Relaxed structures: amorphous Lu40Hf38Ta22 oxide

A learned potential made each cell by melting and quenching, and DFT then relaxed it at 0 K.

A cell of the glass, with its volume free (Hf13Lu14O67Ta8), relaxed in r2SCAN+rVV10:
102
Lattice="11.116 0 0 0 11.116 0 0 0 11.116" pbc="T T T"
O 4.117 0.476 0.005
Lu 5.04 7.828 0.277
Hf 10.77 8.742 0.329
O 9.336 1.128 0.436
O 6.091 9.676 0.423
Hf 7.906 10.648 0.573
Lu 3.099 2.267 0.701
Lu 1.72 5.409 0.683
O 5.648 5.699 0.662
O 1.021 7.501 1.002
O 3.493 9.338 1.337
O 10.763 4.891 1.445
Ta 9.195 5.832 1.404
O 9.235 9.428 1.462
O 1.292 1.283 1.558
O 3.295 6.652 1.608
Hf 5.015 10.734 1.77
O 6.965 0.058 2.266
O 3.224 3.95 2.314
O 7.9 4.867 2.275
O 4.354 1.495 2.372
O 5.726 7.648 2.407
Hf 4.894 5.869 2.619
Hf 2.211 8.19 2.641
O 9.633 7.017 2.741
O 0.545 9.466 2.739
O 5.716 3.858 3.21
Lu 0.96 0.422 3.44
Lu 9.722 9.061 3.607
Ta 4.146 2.891 3.654
O 5.091 10.282 3.811
O 1.198 6.864 3.86
O 9.569 0.193 4.052
O 3.63 7.253 4.057
O 9.563 3.712 4.221
Hf 7.502 4.263 4.232
O 2.534 10.234 4.153
O 2.656 1.867 4.366
Lu 10.529 5.742 4.396
O 5.928 5.962 4.449
Lu 7.125 11.085 4.357
O 7.605 2.139 4.485
Lu 5.54 8.239 4.528
O 7.702 8.881 4.601
O 0.346 1.924 4.974
Ta 9.573 1.94 4.968
O 5.057 1.481 5.082
O 8.5 5.816 5.117
O 3.746 4.328 5.267
O 1.05 4.594 5.259
Ta 3.756 11.097 5.303
Hf 2.374 6.185 5.395
O 10.206 7.846 5.42
Hf 1.892 2.97 6.058
O 6.707 4.046 6.146
Hf 8.305 7.503 6.142
O 4.416 9.628 6.216
Hf 5.379 5.49 6.399
O 7.152 11.05 6.477
O 2.557 0.785 6.644
O 6.284 7.402 6.553
O 9.069 1.918 6.729
Lu 6.624 2.002 6.703
O 10.86 10.636 6.743
O 3.831 6.767 6.803
O 1.322 6.916 6.926
Lu 0.048 8.524 7.421
O 0.648 2.362 7.537
O 8.84 8.907 7.557
O 2.31 4.242 7.715
Ta 0.99 0.396 7.921
Lu 8.821 11.024 7.864
O 8.621 6.538 7.993
Lu 5.047 8.559 8.032
O 4.958 2.027 8.065
O 1.701 9.753 8.316
O 5.307 5.273 8.459
Lu 2.72 6.233 8.644
O 7.384 1.477 8.741
O 4.878 10.502 8.963
O 10.556 0.478 9.12
Hf 0.796 3.783 9.098
Ta 8.433 7.881 9.3
O 6.53 7.776 9.542
O 10.501 8.265 9.508
O 1.904 1.01 9.639
Ta 5.412 1.079 9.586
O 3.639 8.048 9.632
O 0.908 5.647 9.714
O 10.172 2.984 9.831
O 8.322 9.857 9.839
Ta 5.352 4.617 10.222
Lu 2.771 10.065 10.244
Hf 8.295 2.434 10.266
O 7.258 4.08 10.369
O 3.48 5.148 10.432
O 4.771 2.84 10.523
Hf 0.188 1.256 10.931
O 1.415 3.232 10.891
O 6.773 1.206 11.041
O 8.906 7.028 11.052
O 0.723 10.32 11.108

A cell of the glass, with its volume free (Hf13Lu13O63Ta7), relaxed in r2SCAN+rVV10:
96
Lattice="10.9092 0 0 0 10.9092 0 0 0 10.9092" pbc="T T T"
O 4.045 8.766 0.017
Lu 3.557 2.549 0.12
O 9.317 8.73 0.069
Lu 9.034 2.556 0.224
Hf 6.451 0.225 0.331
Hf 1.262 4.903 0.356
Hf 7.549 7.759 0.814
O 2.303 6.6 0.91
Lu 0.478 7.856 0.993
O 7.166 1.92 1.101
O 6.711 4.471 1.216
O 2.927 0.784 1.332
Hf 4.113 7.326 1.326
O 1.941 3.389 1.436
O 10.177 10.726 1.838
Lu 0.885 1.592 2.038
O 4.746 2.671 2.126
O 10.057 2.843 2.076
O 10.88 5.911 2.09
O 6.061 7.877 2.177
O 5.595 10.725 2.157
O 8.863 7.772 2.414
Hf 6.603 3.115 2.687
O 3.587 8.681 2.795
Hf 4.01 1.054 3.034
O 4.087 5.896 2.978
O 8.459 4.81 3.235
O 0.788 8.733 3.191
Ta 9.605 6.212 3.407
O 8.112 1.85 3.522
Hf 5.587 9.281 3.555
Lu 9.645 9.574 3.553
O 2.009 0.447 3.672
Ta 2.329 9.376 4.137
Lu 9.723 3.173 4.155
O 5.926 1.494 4.332
O 6.141 4.389 4.331
O 7.424 9.739 4.374
O 0.862 2.716 4.497
Ta 5.02 5.827 4.527
O 4.181 10.369 4.518
O 3.58 2.273 4.752
O 10.593 5.26 4.813
O 5.776 7.602 4.898
O 9.534 7.702 4.893
O 9.682 0.256 5.036
Ta 7.779 0.918 5.166
Lu 1.798 4.557 5.343
O 2.812 7.972 5.326
Hf 1.879 1.385 5.745
O 1.424 10.209 5.747
O 3.829 5.246 5.808
O 8.334 2.549 5.994
Hf 7.477 8.082 6.007
Ta 4.941 1.662 6.116
O 7.937 6.131 6.073
O 6.469 0.548 6.554
Hf 10.198 6.549 6.593
O 1.225 6.004 6.813
O 8.667 9.592 6.768
O 3.498 0.871 6.933
Hf 10.577 10.286 6.857
O 5.452 3.204 7.032
O 2.152 3.282 6.976
O 0.308 8.333 7.104
O 0.38 1.266 7.16
Lu 7.511 4.297 7.176
Hf 2.272 7.803 7.237
O 9.732 4.764 7.593
O 6.547 8.391 7.704
Lu 3.882 4.497 8.09
O 3.506 6.572 8.249
O 9.158 7.214 8.265
O 3.223 9.169 8.347
O 6.101 5.542 8.42
Lu 0.933 2.687 8.761
O 10.234 10.246 8.831
Lu 8.307 9.12 8.868
Lu 4.948 7.895 9.076
O 2.4 1.527 9.548
O 7.966 3.916 9.506
Hf 9.544 5.567 9.454
O 2.357 4.234 9.748
O 4.976 3.735 9.942
Lu 2.991 10.474 10.1
O 4.923 0.767 10.271
O 10.58 3.962 10.26
Ta 6.398 4.883 10.276
O 0.175 6.49 10.29
O 8.387 0.365 10.372
O 6.745 9.136 10.505
O 10.897 1.43 10.738
O 8.065 6.219 10.656
Ta 10.25 10.545 10.774
O 5.501 6.575 10.862
O 1.066 9.66 10.885

A cell of the glass, with its volume free (Hf13Lu14O67Ta8), relaxed in r2SCAN+rVV10:
102
Lattice="10.8339 0 0 0 10.8339 0 0 0 10.8339" pbc="T T T"
O 9.252 8.843 0.104
O 9.469 1.637 0.19
O 5.969 8.194 0.195
O 3.946 0.455 0.284
O 1.168 1.926 0.301
Hf 5.921 3.359 0.435
O 6.823 1.555 0.467
O 1.421 4.445 0.529
Hf 9.522 6.827 0.507
O 0.8 6.996 0.621
Ta 2.493 2.865 1.148
O 4.803 6.178 1.254
O 3.489 8.871 1.398
O 9.747 4.995 1.549
Hf 1.533 8.584 1.716
O 0.325 10.198 1.865
Lu 8.351 1.253 2.047
O 7.403 3.526 2.026
O 7.897 7.05 2.095
Hf 5.914 7.769 2.249
O 4.675 3.417 2.316
Hf 0.757 5.486 2.347
O 5.672 9.783 2.4
Lu 3.693 10.708 2.435
O 10.382 7.461 2.566
O 2.433 1.628 2.667
O 2.297 4.16 2.761
O 2.211 6.78 2.881
O 8.217 10.039 2.856
Hf 4.037 5.534 3.047
O 6.566 1.316 3.315
Lu 8.449 5.198 3.375
Ta 8.95 8.366 3.528
O 9.751 1.641 3.63
Ta 6.2 3.204 3.634
O 6.09 5.215 3.641
O 2.158 9.447 3.583
O 4.554 7.364 3.741
Lu 0.552 0.112 4.023
O 10.618 4.84 4.082
O 6.909 8.37 4.139
Ta 6.335 10.268 4.192
O 4.517 0.214 4.41
Lu 2.972 2.826 4.464
O 10.147 9.21 4.735
O 7.733 3.452 4.821
O 8.738 6.94 4.82
Lu 2.669 7.75 4.95
O 3.453 5.014 4.958
O 5.036 2.819 5.062
O 7.698 0.154 5.334
O 2.158 1.076 5.373
Hf 8.959 1.848 5.492
O 0.822 6.792 5.498
O 10.48 0.693 6.037
Ta 0.213 4.988 6.017
O 5.518 9.455 5.989
O 1.729 3.607 6.086
Hf 3.734 10.794 6.316
O 10.105 3.274 6.352
Lu 6.167 7.236 6.398
O 2.285 9.325 6.485
O 4.023 6.789 6.598
Lu 10.016 7.947 6.553
Lu 6.124 3.133 6.988
Ta 3.272 5.035 6.978
O 9.705 5.837 7.048
Hf 0.888 1.849 7.112
O 6.691 5.212 7.083
O 5.215 0.998 7.208
Lu 6.976 10.543 7.322
O 7.86 1.776 7.384
O 4.039 3.414 7.475
O 7.979 8.479 7.516
O 1.506 5.451 7.569
O 2.566 0.964 7.833
O 0.693 8.056 8.279
Ta 1.733 9.672 8.433
O 0.339 0.085 8.461
O 3.71 9.871 8.544
Lu 8.266 5.287 8.591
O 5.858 7.455 8.639
O 0.545 2.953 8.745
O 3.702 5.441 8.964
Lu 4.214 1.492 9.136
O 6.082 2.636 9.217
O 8.572 10.595 9.17
O 6.094 10.245 9.411
Lu 1.591 6.363 9.526
Hf 7.882 1.628 9.561
O 8.672 3.472 9.56
Hf 7.593 8.772 9.632
O 10.323 5.509 9.826
Ta 4.996 6.446 9.963
O 8.1 6.842 9.957
O 3.409 7.599 10.059
O 6.281 5.007 10.221
Hf 10.558 3.466 10.392
Hf 4.36 9.445 10.402
O 1.634 9.521 10.377
Lu 10.525 10.615 10.6
O 3.909 3.09 10.725

A cell of the glass, with its volume free (Hf13Lu14O67Ta8), relaxed in r2SCAN+rVV10:
102
Lattice="11.0362 0 0 0 11.0362 0 0 0 11.0362" pbc="T T T"
O 9.119 0.843 0.327
O 6.242 10.003 0.403
O 8.989 3.648 0.511
O 0.952 4.583 0.561
O 0.583 2.049 0.687
O 0.535 10.243 0.727
Hf 2.444 2.97 0.764
Lu 2.403 9.244 0.852
O 3.316 4.832 0.966
O 4.041 1.743 1.274
Lu 7.677 5.113 1.302
O 1.164 7.259 1.439
O 4.317 7.735 1.42
O 5.548 5.148 1.626
Lu 9.743 7.78 1.645
Hf 10.551 3.692 1.747
O 8.78 9.777 1.662
Lu 10.308 0.287 2.09
O 9.954 5.597 2.056
O 7.761 7.042 2.336
Ta 4.017 5.986 2.43
O 3.396 10.294 2.478
O 9.621 2.237 2.766
O 2.237 2.387 2.751
Hf 3.927 1.07 3.196
Lu 4.91 8.895 3.249
Lu 0.8 6.188 3.329
O 7.436 4.6 3.467
O 5.717 10.961 3.502
O 2.761 4.985 3.552
O 2.921 7.53 3.588
O 10.45 7.926 3.642
O 5.05 2.852 3.746
O 5.342 6.645 3.694
O 0.204 4.037 3.821
O 9.428 0.108 4.104
Ta 7.255 6.499 4.126
Hf 7.527 10.624 4.321
O 7.037 8.597 4.453
O 7.439 1.708 4.594
Hf 1.921 3.164 4.57
Ta 6.478 3.386 4.745
Hf 9.569 2.146 4.754
O 2.047 9.733 4.913
O 2.941 1.341 4.975
O 0.448 1.704 5.255
O 8.68 6.599 5.316
O 1.011 6.83 5.378
Ta 2.78 8.096 5.418
O 4.602 8.511 5.444
O 6.356 5.26 5.614
Hf 10.217 7.851 5.722
O 8.549 3.621 5.833
O 10.823 9.768 6.049
Hf 1.48 0.165 6.184
O 7.641 10.561 6.299
O 2.504 3.98 6.359
O 5.693 2.916 6.479
O 3.02 6.68 6.794
Lu 6.377 8.721 6.803
O 9.132 1.444 6.862
O 5.255 10.617 6.935
O 0.02 3.969 7.039
Hf 1.268 5.564 7.083
O 8.777 8.587 7.181
Lu 6.688 1.205 7.41
O 2.68 9.339 7.392
Hf 9.569 10.506 7.404
O 10.766 6.883 7.485
O 2.747 0.958 7.58
Ta 9.433 3.333 7.635
Hf 6.733 4.944 7.604
Lu 3.772 2.934 7.823
O 6.801 6.897 7.94
O 0.342 0.266 7.953
O 8.76 5.059 8.194
Ta 3.901 10.587 8.278
O 7.493 3.015 8.442
O 5.08 4.502 8.553
O 4.947 1.26 8.745
Lu 3.293 7.493 8.701
Lu 8.947 7.11 8.758
O 5.04 8.849 8.802
O 1.742 5.652 9.034
O 9.937 2.401 9.247
O 9.505 10.172 9.422
O 7.284 0.527 9.626
O 3.399 3.092 10.029
Lu 0.038 0.614 10.058
O 4.311 6.433 10.154
O 1.872 8.002 10.165
O 3.452 10.541 10.218
Hf 8.099 2.362 10.311
O 6.822 5.708 10.477
O 10.282 6.786 10.53
O 8.043 8.292 10.469
Hf 4.96 4.59 10.623
Lu 5.869 7.761 10.639
Ta 1.015 6.35 10.728
Lu 5.191 0.856 10.82
Ta 8.085 10.16 10.892
O 6.289 2.881 11.009

A cell of the glass, with its volume free (Hf13Lu13O63Ta7), relaxed in r2SCAN+rVV10:
96
Lattice="10.9033 0 0 0 10.9033 0 0 0 10.9033" pbc="T T T"
O 7.521 8.913 0.309
O 9.142 6.087 0.425
Ta 2.279 8.93 0.428
O 9.54 1.131 0.464
O 1.575 2.023 0.451
Ta 0.132 6.3 0.633
O 5.922 6.519 0.636
O 6.63 1.168 1.026
O 4.167 2.779 1.159
Hf 2.418 3.75 1.23
O 1.021 10.092 1.185
Lu 5.814 10.159 1.179
Lu 4.031 6.604 1.458
Lu 7.401 5.354 1.553
O 3.777 9.36 1.635
O 1.911 7.387 1.716
O 10.323 7.841 1.78
O 0.578 4.91 1.881
Hf 8.291 1.575 2.022
Hf 8.437 8.629 1.985
Hf 0.944 0.959 2.118
O 7.646 3.411 2.378
O 3.407 4.9 2.701
O 8.721 10.519 2.72
O 6.521 8.941 2.83
O 10.211 1.91 2.948
O 1.843 2.745 2.969
O 7.97 6.934 3.011
O 2.536 0.32 3.211
O 5.165 0.284 3.281
Lu 0.803 8.183 3.446
Lu 3.943 2.113 3.516
O 4.373 7.479 3.466
O 5.871 5.396 3.599
Hf 3.996 9.502 3.741
O 0.226 10.338 3.789
Lu 0.177 3.751 3.962
O 7.918 1.549 4.205
Hf 6.409 7.453 4.246
Lu 7.108 3.699 4.417
O 9.142 4.59 4.392
Ta 3.919 5.586 4.468
Hf 9.605 0.449 4.569
O 2.26 6.519 4.728
O 10.531 7.104 4.816
O 2.338 9.177 4.842
Hf 6.363 0.304 4.993
O 5.611 2.292 4.958
O 5.483 9.31 5.101
Hf 1.664 0.188 5.294
O 3.258 1.281 5.383
O 0.149 1.644 5.414
O 3.683 4.011 5.373
O 8.212 10.271 5.588
O 7.926 7.474 5.714
O 0.334 4.881 5.842
O 5.089 6.471 5.821
Ta 9.17 5.83 5.873
O 7.275 5.071 6.081
Hf 1.083 6.779 6.335
O 10.825 9.865 6.595
O 5.801 0.607 6.873
Lu 4.274 2.342 6.979
Hf 8.696 8.89 7.024
O 10.049 7.31 7.256
O 2.301 10.87 7.304
O 9.379 4.782 7.421
Ta 5.924 5.605 7.439
O 1.964 5.508 7.671
Lu 0.579 3.881 7.816
O 1.9 8.027 7.799
O 2.274 2.638 8.026
O 5.477 3.911 7.955
O 6.92 8.852 7.986
Ta 1.108 9.766 8.101
O 8.684 10.525 8.386
O 4.556 6.545 8.468
Hf 6.464 10.793 8.592
O 7.235 6.204 8.65
O 9.907 2.8 8.991
O 4.617 1.46 9.109
O 0.208 0.242 9.152
Hf 2.662 6.525 9.234
O 7.443 1.488 9.419
Ta 9.367 1.113 9.508
Lu 2.537 1.245 9.536
Lu 8.852 4.876 9.497
O 2.379 9.961 9.718
Lu 6 7.783 9.792
O 0.208 5.206 9.913
O 5.411 9.904 9.997
O 1.089 7.643 10.295
Lu 5.813 2.617 10.53
O 3.737 7.79 10.505
O 7.312 4.078 10.659
O 2.851 5.26 10.836

A cell of the glass, with its volume free (Hf13Lu14O67Ta8), relaxed in r2SCAN+rVV10:
102
Lattice="10.9764 0 0 0 10.9764 0 0 0 10.9764" pbc="T T T"
O 8.692 4.586 0.055
O 9.018 7.397 0.167
O 0.338 4.912 0.45
O 10.972 9.983 0.58
Hf 4.95 5.323 0.689
O 4.137 0.471 0.831
O 3.713 6.996 0.797
Lu 7.497 3.006 0.911
O 5.711 8.967 0.896
O 1.497 1.053 1.047
Lu 6.248 10.947 1.314
O 6.819 5.817 1.371
Hf 1.839 3.661 1.53
Hf 10.226 0.958 1.588
Lu 9.556 5.872 1.614
O 0.403 7.365 1.551
O 2.404 9.392 1.837
O 8.221 1.084 1.936
O 0.027 2.981 2.15
Ta 0.59 9.088 2.241
Lu 4.34 8.36 2.422
O 6.116 2.066 2.45
O 3.175 2.49 2.505
O 2.216 5.123 2.654
O 10.01 10.212 2.707
O 5.034 4.669 2.792
Lu 2.988 0.304 2.903
O 8.262 3.86 2.859
O 4.838 10.313 3.175
Hf 6.741 5.703 3.43
O 8.478 6.809 3.426
Hf 4.76 2.896 3.642
O 10.059 1.479 3.67
O 10.499 5.349 3.656
Hf 7.83 1.963 3.818
O 5.641 7.289 3.821
Ta 10.519 3.438 4.043
O 10.902 8.306 4.059
O 1.372 10.226 4.074
O 2.947 7.739 4.248
Lu 2.361 5.515 4.75
Ta 9.763 6.888 4.825
Lu 9.913 10.454 4.839
O 7.979 0.254 4.861
O 3.463 1.359 4.868
O 6.164 2.189 5.017
O 1.114 3.581 4.972
O 9.08 3.067 5.261
O 6.66 4.812 5.28
O 3.993 3.902 5.387
Hf 1.609 8.674 5.376
Lu 4.763 8.075 5.637
O 0.772 6.692 5.735
O 8.909 8.396 5.804
O 9.394 5.742 6.247
O 3.794 6.287 6.297
O 0.013 0.572 6.385
Lu 6.575 0.58 6.438
Ta 3.489 2.34 6.425
O 6.077 9.52 6.423
Hf 5.392 5.214 6.757
O 6.4 7.003 6.835
O 3.092 9.161 6.782
Lu 8.424 3.921 7.111
O 0.635 8.789 7.202
O 4.749 1.394 7.438
O 1.879 2.452 7.414
Ta 7.514 8.599 7.386
Lu 10.799 6.669 7.819
O 7.989 10.463 7.798
O 4.11 3.859 7.924
O 7.301 2.026 7.975
Ta 0.308 1.184 8.056
O 6.612 4.443 8.24
O 9.869 2.525 8.257
O 9.095 7.882 8.483
Ta 2.112 9.018 8.498
O 9.371 5.139 8.699
O 1.801 0.089 8.768
O 1.07 5.175 8.909
O 3.002 7.445 9.011
Hf 5.644 2.686 9.064
Hf 2.442 3.744 9.121
O 6.728 8.351 9.079
O 10.245 10.911 9.062
Hf 8.377 0.829 9.362
O 0.635 8.109 9.623
O 3.644 2.061 9.764
Lu 7.691 6.251 9.818
O 1.013 2.524 9.853
Hf 10.284 3.862 9.983
O 5.533 6.179 9.989
O 3.288 9.772 10.006
Lu 4.867 8.198 10.129
Hf 9.71 9.004 10.218
O 6.629 1.361 10.382
Ta 2.749 0.606 10.613
O 8.273 10.311 10.711
O 9.413 2.065 10.847
O 5.698 3.66 10.82
O 2.979 4.524 10.936
Lu 1.745 6.59 10.867
